Relaxed point defects in SiC (R3m)

Each is one defect in a periodic cell, named by the atoms that it adds and removes. Nearby atoms may have rearranged, and its site needn't be the most stable one. Unless it was free, the lattice is the bulk crystal's, which may come from another functional.

One C vacancy (C175Si176, charge +1, atomic moments summing to 0.5 μB), relaxed in r2SCAN:
351
Lattice="-12.3029 0 0 -6.1515 -10.6547 0 -6.1515 3.5516 27.7559" pbc="T T T"
Si -16.915 -8.003 0.004
Si -13.842 -7.996 -0.001
Si -10.768 -7.996 0
Si -7.695 -8.004 0.008
Si -9.225 -5.341 -0.002
Si -6.153 -5.331 0.001
Si -7.689 -2.669 -0.002
Si -4.615 -2.669 -0.001
Si -6.152 -0.003 -0.002
C -16.929 -7.966 1.893
C -13.847 -7.988 1.894
C -10.763 -7.986 1.894
C -7.687 -7.959 1.897
C -15.384 -5.322 1.89
C -12.304 -5.331 1.889
C -9.225 -5.322 1.891
C -6.152 -5.308 1.894
C -13.857 -2.671 1.87
C -10.747 -2.679 1.87
C -7.692 -2.652 1.891
C -4.61 -2.651 1.892
C -9.284 0.003 1.891
C -6.153 0.002 1.893
C -3.022 0.007 1.893
Si -12.299 -1.827 2.443
Si -13.854 -9.753 2.532
Si -10.757 -9.751 2.532
Si -15.373 -7.092 2.531
Si -12.306 -7.103 2.526
Si -9.238 -7.087 2.53
Si -6.156 -7.07 2.531
Si -10.767 -4.45 2.52
Si -13.839 -4.45 2.522
Si -7.693 -4.428 2.524
Si -4.614 -4.426 2.524
Si -9.232 -1.776 2.521
Si -6.153 -1.772 2.525
Si -3.073 -1.771 2.523
Si -16.929 -9.693 2.58
Si -7.685 -9.683 2.59
C -13.845 -9.756 4.421
C -10.766 -9.756 4.422
C -16.919 -9.748 4.444
C -15.379 -7.09 4.422
C -12.305 -7.095 4.42
C -9.231 -7.089 4.422
C -6.154 -7.087 4.424
C -13.839 -4.428 4.412
C -10.769 -4.427 4.412
C -7.691 -4.428 4.419
C -4.614 -4.427 4.419
C -9.226 -1.764 4.413
C -6.152 -1.767 4.419
C -3.079 -1.762 4.414
C -12.303 -1.737 4.362
C -7.695 -9.744 4.452
Si -15.378 -5.311 5.049
Si -12.302 -5.316 5.048
Si -7.688 -2.654 5.049
Si -4.614 -2.653 5.049
Si -13.843 -2.647 5.027
Si -10.762 -2.647 5.028
Si -6.152 0.008 5.049
Si -16.918 -7.962 5.062
Si -13.841 -7.979 5.054
Si -10.766 -7.978 5.054
Si -7.692 -7.96 5.065
Si -9.228 -5.311 5.05
Si -6.152 -5.309 5.052
Si -12.306 0.017 5.056
Si -9.221 0.006 5.054
Si -3.085 0.009 5.058
C -16.917 -7.976 6.949
C -13.84 -7.98 6.945
C -10.764 -7.98 6.946
C -15.377 -5.314 6.941
C -12.302 -5.317 6.94
C -9.226 -5.313 6.942
C -6.15 -5.313 6.944
C -7.688 -2.652 6.941
C -4.612 -2.651 6.942
C -13.834 -2.648 6.927
C -10.769 -2.648 6.928
C -12.302 0.01 6.941
C -9.227 0.011 6.943
C -6.151 0.012 6.942
C -3.076 0.011 6.946
C -7.688 -7.975 6.951
Si -18.454 -7.088 7.58
Si -15.376 -7.09 7.575
Si -12.302 -7.093 7.574
Si -9.229 -7.089 7.576
Si -16.916 -4.427 7.574
Si -13.839 -4.427 7.566
Si -10.766 -4.427 7.566
Si -7.689 -4.427 7.574
Si -15.377 -1.766 7.57
Si -12.302 -1.765 7.57
Si -9.228 -1.766 7.569
Si -6.151 -1.765 7.573
Si -13.841 0.9 7.575
Si -10.764 0.899 7.574
Si -7.688 0.898 7.574
Si -4.615 0.899 7.575
C -18.454 -7.094 9.47
C -15.378 -7.095 9.467
C -12.303 -7.095 9.466
C -9.229 -7.095 9.467
C -16.916 -4.431 9.466
C -13.84 -4.43 9.461
C -10.766 -4.43 9.461
C -7.69 -4.431 9.466
C -15.377 -1.769 9.464
C -12.303 -1.768 9.463
C -9.229 -1.769 9.463
C -6.151 -1.768 9.466
C -13.841 0.896 9.466
C -10.765 0.896 9.465
C -7.689 0.896 9.466
C -4.614 0.896 9.467
Si -16.915 -7.982 10.096
Si -13.84 -7.983 10.096
Si -10.765 -7.983 10.096
Si -7.689 -7.982 10.096
Si -15.377 -5.318 10.094
Si -12.302 -5.318 10.093
Si -9.227 -5.318 10.094
Si -6.151 -5.318 10.096
Si -13.839 -2.656 10.094
Si -10.765 -2.656 10.094
Si -7.689 -2.655 10.094
Si -4.612 -2.655 10.094
Si -12.302 0.008 10.093
Si -9.226 0.008 10.094
Si -6.151 0.008 10.096
Si -3.075 0.008 10.094
C -19.99 -7.985 11.99
C -16.915 -7.985 11.989
C -13.839 -7.986 11.99
C -10.763 -7.986 11.99
C -18.453 -5.321 11.99
C -15.377 -5.321 11.988
C -12.301 -5.321 11.988
C -9.226 -5.321 11.988
C -16.915 -2.658 11.989
C -13.839 -2.658 11.988
C -10.763 -2.658 11.988
C -7.688 -2.658 11.988
C -15.377 0.005 11.989
C -12.301 0.005 11.987
C -9.226 0.005 11.988
C -6.15 0.005 11.99
Si -18.454 -7.099 12.618
Si -15.378 -7.099 12.617
Si -12.302 -7.099 12.617
Si -9.226 -7.099 12.617
Si -16.916 -4.435 12.618
Si -13.84 -4.435 12.617
Si -10.764 -4.435 12.617
Si -7.689 -4.435 12.618
Si -15.378 -1.772 12.618
Si -12.302 -1.771 12.617
Si -9.226 -1.772 12.618
Si -6.151 -1.772 12.617
Si -13.84 0.892 12.617
Si -10.764 0.892 12.617
Si -7.689 0.891 12.617
Si -4.613 0.892 12.617
C -18.454 -7.103 14.514
C -15.378 -7.103 14.513
C -12.303 -7.103 14.513
C -9.227 -7.103 14.513
C -16.916 -4.439 14.513
C -13.84 -4.439 14.512
C -10.766 -4.439 14.513
C -7.69 -4.439 14.513
C -15.378 -1.775 14.513
C -12.303 -1.776 14.512
C -9.227 -1.776 14.513
C -6.151 -1.775 14.513
C -13.841 0.888 14.513
C -10.765 0.888 14.513
C -7.69 0.888 14.513
C -4.614 0.888 14.513
Si -19.992 -7.991 15.141
Si -16.915 -7.991 15.141
Si -13.84 -7.991 15.141
Si -10.764 -7.99 15.14
Si -18.454 -5.327 15.141
Si -15.378 -5.327 15.14
Si -12.302 -5.327 15.141
Si -9.227 -5.327 15.14
Si -16.916 -2.663 15.141
Si -13.84 -2.664 15.141
Si -10.765 -2.663 15.141
Si -7.689 -2.663 15.141
Si -15.378 0.001 15.141
Si -12.302 0 15.14
Si -9.227 0 15.141
Si -6.151 0.001 15.14
C -19.991 -7.993 17.038
C -16.916 -7.993 17.038
C -13.84 -7.994 17.038
C -10.764 -7.994 17.038
C -18.454 -5.33 17.038
C -15.378 -5.33 17.038
C -12.302 -5.33 17.038
C -9.226 -5.33 17.038
C -16.916 -2.666 17.038
C -13.84 -2.666 17.038
C -10.764 -2.666 17.038
C -7.689 -2.667 17.038
C -15.377 -0.003 17.038
C -12.302 -0.003 17.037
C -9.227 -0.003 17.038
C -6.151 -0.003 17.037
Si -21.53 -7.107 17.664
Si -18.455 -7.107 17.665
Si -15.379 -7.107 17.664
Si -12.303 -7.107 17.663
Si -19.993 -4.444 17.665
Si -16.917 -4.444 17.665
Si -13.841 -4.443 17.664
Si -10.765 -4.443 17.664
Si -18.455 -1.78 17.664
Si -15.379 -1.78 17.665
Si -12.303 -1.78 17.665
Si -9.228 -1.78 17.664
Si -16.917 0.883 17.663
Si -13.841 0.884 17.664
Si -10.766 0.884 17.664
Si -7.69 0.884 17.663
C -21.531 -7.111 19.562
C -18.456 -7.111 19.563
C -15.38 -7.111 19.563
C -12.304 -7.112 19.562
C -19.994 -4.447 19.563
C -16.917 -4.447 19.563
C -13.842 -4.447 19.563
C -10.767 -4.447 19.563
C -18.455 -1.784 19.562
C -15.379 -1.784 19.563
C -12.304 -1.784 19.563
C -9.229 -1.784 19.563
C -16.917 0.879 19.562
C -13.842 0.88 19.562
C -10.767 0.88 19.562
C -7.691 0.879 19.562
Si -19.992 -7.999 20.187
Si -16.917 -7.998 20.187
Si -13.841 -7.999 20.185
Si -10.765 -7.999 20.185
Si -18.455 -5.335 20.188
Si -15.378 -5.334 20.188
Si -12.304 -5.335 20.187
Si -9.229 -5.334 20.188
Si -16.917 -2.671 20.188
Si -13.84 -2.672 20.189
Si -10.766 -2.672 20.189
Si -7.69 -2.671 20.188
Si -15.378 -0.008 20.187
Si -12.304 -0.008 20.188
Si -9.229 -0.008 20.187
Si -6.152 -0.008 20.186
C -21.531 -5.337 22.088
C -18.455 -5.338 22.087
C -15.378 -5.337 22.089
C -12.303 -5.34 22.087
C -19.992 -2.675 22.086
C -16.916 -2.675 22.086
C -13.84 -2.677 22.09
C -10.766 -2.677 22.09
C -18.455 -0.012 22.084
C -15.377 -0.011 22.086
C -12.303 -0.009 22.087
C -9.229 -0.011 22.086
C -16.915 2.652 22.085
C -13.839 2.655 22.086
C -10.766 2.655 22.086
C -7.69 2.652 22.085
Si -21.529 -7.114 22.708
Si -18.455 -7.113 22.713
Si -15.38 -7.114 22.709
Si -12.303 -7.117 22.704
Si -19.993 -4.451 22.712
Si -16.918 -4.451 22.712
Si -13.839 -4.454 22.714
Si -10.769 -4.454 22.714
Si -18.455 -1.788 22.709
Si -15.379 -1.788 22.71
Si -12.304 -1.786 22.712
Si -9.228 -1.788 22.71
Si -16.917 0.874 22.705
Si -13.841 0.878 22.71
Si -10.766 0.878 22.711
Si -7.691 0.874 22.706
C -21.531 -7.114 24.608
C -18.455 -7.115 24.614
C -15.38 -7.114 24.61
C -12.304 -7.125 24.607
C -19.995 -4.451 24.612
C -16.917 -4.451 24.612
C -13.837 -4.457 24.622
C -10.772 -4.457 24.622
C -18.456 -1.79 24.608
C -15.377 -1.791 24.609
C -12.305 -1.787 24.612
C -9.232 -1.791 24.609
C -16.916 0.868 24.605
C -13.841 0.877 24.61
C -10.767 0.877 24.611
C -7.692 0.869 24.606
Si -12.304 -5.358 25.241
Si -21.53 -5.338 25.236
Si -18.455 -5.337 25.236
Si -15.38 -5.338 25.237
Si -19.994 -2.674 25.234
Si -16.916 -2.674 25.234
Si -13.839 -2.676 25.238
Si -10.769 -2.676 25.237
Si -18.455 -0.016 25.229
Si -15.374 -0.015 25.23
Si -12.304 -0.009 25.236
Si -9.232 -0.015 25.23
Si -16.911 2.644 25.212
Si -7.694 2.645 25.214
Si -13.842 2.654 25.235
Si -10.764 2.654 25.237
C -21.532 -5.335 27.137
C -18.455 -5.332 27.137
C -15.379 -5.334 27.139
C -19.995 -2.672 27.134
C -16.916 -2.672 27.134
C -13.834 -2.68 27.139
C -10.773 -2.68 27.138
C -18.454 -0.013 27.129
C -15.368 -0.019 27.128
C -12.302 -0.004 27.136
C -9.237 -0.018 27.128
C -16.893 2.629 27.118
C -7.707 2.633 27.124
C -13.842 2.66 27.14
C -10.762 2.661 27.141
C -12.304 -5.377 27.187
Si -16.905 0.856 27.737
Si -7.701 0.858 27.737
Si -18.448 3.45 27.689
Si -15.383 3.547 27.749
Si -21.535 -1.79 27.752
Si -18.456 -1.788 27.751
Si -9.223 3.549 27.752
